Relaxed structures from a DFT study of interstitial W in Al5W (P6322)

They can include metastable forms and reference structures, such as a clean host or a free molecule. Learned potentials proposed many of the starting structures, and made any amorphous part.

A periodic cell (Al180W37), relaxed in r2SCAN:
217
Lattice="7.3038 -12.6506 0 -7.3038 -12.6506 0 0 0 -17.6674" pbc="T T T"
Al -4.049 -15.461 -17.654
Al -4.081 -12.663 -17.66
Al 5.65 -12.663 -17.664
Al -6.486 -11.239 -17.662
Al 0.784 -4.227 -17.664
Al 0.816 -1.436 -17.657
W -0.013 -22.506 -15.465
Al -0.016 -19.701 -15.476
W -2.453 -18.284 -15.465
W 2.42 -18.296 -15.479
Al -0.022 -16.884 -15.482
Al -2.443 -15.467 -15.455
Al 2.416 -15.477 -15.492
W -4.878 -14.066 -15.454
W -0.006 -14.067 -15.466
W 4.857 -14.066 -15.469
Al -2.44 -12.666 -15.459
Al 2.429 -12.663 -15.47
Al 7.296 -12.657 -15.452
Al -4.878 -11.263 -15.457
Al -0.006 -11.258 -15.471
Al 4.864 -11.258 -15.457
W -2.44 -9.851 -15.468
W 2.423 -9.85 -15.46
Al -4.878 -8.453 -15.472
Al -0.012 -8.441 -15.472
Al 4.852 -8.448 -15.468
Al -2.449 -7.042 -15.471
Al 2.419 -7.034 -15.468
W -0.011 -5.631 -15.465
Al -2.443 -4.239 -15.486
Al 2.421 -4.222 -15.457
Al -0.012 -2.818 -15.459
Al 1.599 -22.524 -13.263
Al -0.81 -21.119 -13.259
Al 1.587 -19.699 -13.277
Al -0.854 -18.336 -13.281
Al 4.015 -18.305 -13.267
Al -3.236 -16.86 -13.252
Al 1.616 -16.922 -13.312
Al -0.817 -15.453 -13.256
Al 4.023 -15.484 -13.322
Al 1.602 -14.091 -13.281
Al 6.482 -14.067 -13.253
Al -0.799 -12.665 -13.259
Al -3.25 -11.237 -13.27
Al 1.598 -11.228 -13.257
Al -0.825 -9.855 -13.274
Al 4.037 -9.874 -13.257
Al -3.242 -8.452 -13.263
Al 1.622 -8.426 -13.271
Al -0.844 -7.007 -13.266
Al 4.015 -7.011 -13.271
Al 1.593 -5.637 -13.257
Al -0.81 -4.215 -13.265
Al -3.27 -14.074 -13.239
Al -5.682 -12.661 -13.234
Al 4.068 -12.658 -13.245
Al 6.483 -11.252 -13.228
Al 1.595 -2.791 -13.245
W 2.383 -15.575 -11.152
Al 2.421 -21.096 -11.067
W -0.031 -19.718 -11.056
Al -2.471 -18.281 -11.056
Al 2.399 -18.316 -11.06
Al -0.035 -16.96 -11.122
Al 4.815 -14.186 -11.149
Al -2.421 -12.65 -11.06
W -4.82 -11.237 -11.088
W -0.024 -11.218 -11.067
Al -2.419 -9.84 -11.07
Al 2.397 -9.794 -11.075
Al -0.024 -8.408 -11.068
Al 4.828 -8.415 -11.085
W -2.45 -7.045 -11.051
W 2.405 -7.01 -11.052
Al -2.469 -4.276 -11.074
Al -0.003 -22.508 -11.043
W -2.411 -15.461 -11.027
Al 0.034 -14.063 -11.024
Al -4.89 -14.044 -11.034
Al 2.424 -12.625 -11.033
W 4.876 -11.222 -10.998
Al -0.025 -5.611 -11.048
Al 2.41 -4.207 -11.047
W -0.037 -2.807 -11.032
Al 7.259 -12.655 -10.923
Al 4.451 -12.959 -9.042
Al -1.675 -22.325 -8.883
W 2.514 -14.291 -8.938
Al 0.631 -12.587 -8.86
Al -1.647 -11.213 -8.85
Al -6.139 -11.03 -8.888
Al 3.025 -11.006 -8.855
Al -3.924 -9.775 -8.868
Al 0.79 -21.037 -8.834
Al -1.652 -19.634 -8.839
Al 3.253 -19.646 -8.835
Al 0.784 -18.332 -8.839
Al -1.756 -16.929 -8.829
Al 3.158 -16.871 -8.827
Al 0.491 -15.646 -8.839
Al -4.084 -15.448 -8.834
Al 5.557 -15.391 -8.847
Al -1.707 -14.066 -8.811
Al -4.053 -12.667 -8.841
Al 0.721 -9.787 -8.828
Al -1.633 -8.384 -8.83
Al 3.175 -8.353 -8.83
Al 0.784 -6.979 -8.836
Al -1.649 -5.598 -8.836
Al 3.191 -5.627 -8.826
Al 0.741 -4.196 -8.829
Al 0.805 -1.419 -8.776
Al 6.401 -12.038 -8.329
W -0.038 -22.567 -6.695
Al 2.415 -15.525 -6.657
Al 2.452 -12.693 -6.739
Al -0.025 -19.714 -6.621
W -2.463 -18.292 -6.611
W 2.417 -18.319 -6.614
Al -0.038 -16.933 -6.577
Al 4.86 -16.863 -6.628
Al -2.432 -15.488 -6.616
W -4.82 -14.084 -6.597
W 0 -14.076 -6.649
W 4.948 -14.012 -6.604
Al -2.413 -12.657 -6.599
Al -4.808 -11.263 -6.615
Al 0.004 -11.236 -6.621
Al 4.743 -11.193 -6.589
W -2.419 -9.839 -6.624
W 2.399 -9.803 -6.608
Al -4.872 -8.461 -6.632
Al -0.017 -8.412 -6.598
Al 4.831 -8.419 -6.605
Al -2.448 -7.024 -6.621
Al 2.401 -7.017 -6.61
W -0.015 -5.62 -6.619
Al 2.418 -4.218 -6.612
Al -0.024 -2.839 -6.619
Al -7.124 -12.777 -6.299
Al -0.801 -21.118 -4.423
Al 1.598 -19.685 -4.419
Al -0.84 -18.324 -4.404
Al 4.035 -18.301 -4.416
Al -3.236 -16.877 -4.41
Al 1.634 -16.886 -4.42
Al -0.811 -15.454 -4.413
Al 4.028 -15.454 -4.432
Al -3.226 -14.104 -4.404
Al 1.626 -14.084 -4.441
Al -0.78 -12.665 -4.418
Al 4.058 -12.659 -4.427
Al 1.612 -11.253 -4.436
Al -3.226 -11.223 -4.399
Al 6.442 -11.237 -4.408
Al -5.71 -9.889 -4.43
Al -0.813 -9.861 -4.414
Al 4.014 -9.85 -4.384
Al -3.232 -8.444 -4.42
Al 1.625 -8.437 -4.399
Al -0.835 -7.013 -4.406
Al 4.028 -7.02 -4.405
Al 1.601 -5.643 -4.405
Al -0.804 -4.233 -4.407
Al 1.605 -2.804 -4.404
Al 6.437 -14.121 -4.341
Al -5.555 -12.676 -4.32
Al -0.005 -22.505 -2.214
W -0.012 -19.696 -2.213
Al -2.445 -18.287 -2.203
Al 2.423 -18.29 -2.212
Al -0.009 -16.886 -2.206
Al 4.855 -16.875 -2.211
W -2.434 -15.48 -2.205
W 2.424 -15.479 -2.22
Al -4.857 -14.089 -2.178
Al 0.002 -14.068 -2.215
Al 4.842 -14.067 -2.197
Al -2.431 -12.663 -2.2
Al 2.424 -12.661 -2.226
W -4.864 -11.251 -2.195
W -0.006 -11.254 -2.213
W 4.863 -11.26 -2.205
Al 2.419 -9.857 -2.203
Al -2.436 -9.843 -2.206
Al -4.876 -8.451 -2.213
Al -0.01 -8.441 -2.202
Al 4.864 -8.447 -2.197
W -2.445 -7.038 -2.212
W 2.427 -7.039 -2.205
Al -0.007 -5.632 -2.203
Al 2.43 -4.233 -2.202
W -0.001 -2.825 -2.2
Al 0 -0.011 -2.18
Al 0.782 -21.101 -0.007
Al -1.626 -19.674 -0.003
Al 3.245 -19.676 -0.009
Al 0.81 -18.31 -0.009
Al -1.656 -16.88 -0.002
Al 3.21 -16.883 -0.017
Al 0.81 -15.455 -0.015
Al 5.683 -15.454 -0.003
Al -1.616 -14.085 -0.002
Al 3.243 -14.087 -0.008
Al 0.787 -12.662 -0.009
Al -1.619 -11.239 -0.003
Al 3.247 -11.242 -0.002
Al -4.051 -9.869 0
Al 0.812 -9.87 -0.003
Al 5.683 -9.873 -0.002
Al -1.653 -8.443 -0.003
Al 3.213 -8.449 -0.003
Al 0.813 -7.02 -0.003
Al -1.622 -5.653 -0.008
Al 3.244 -5.653 0.001
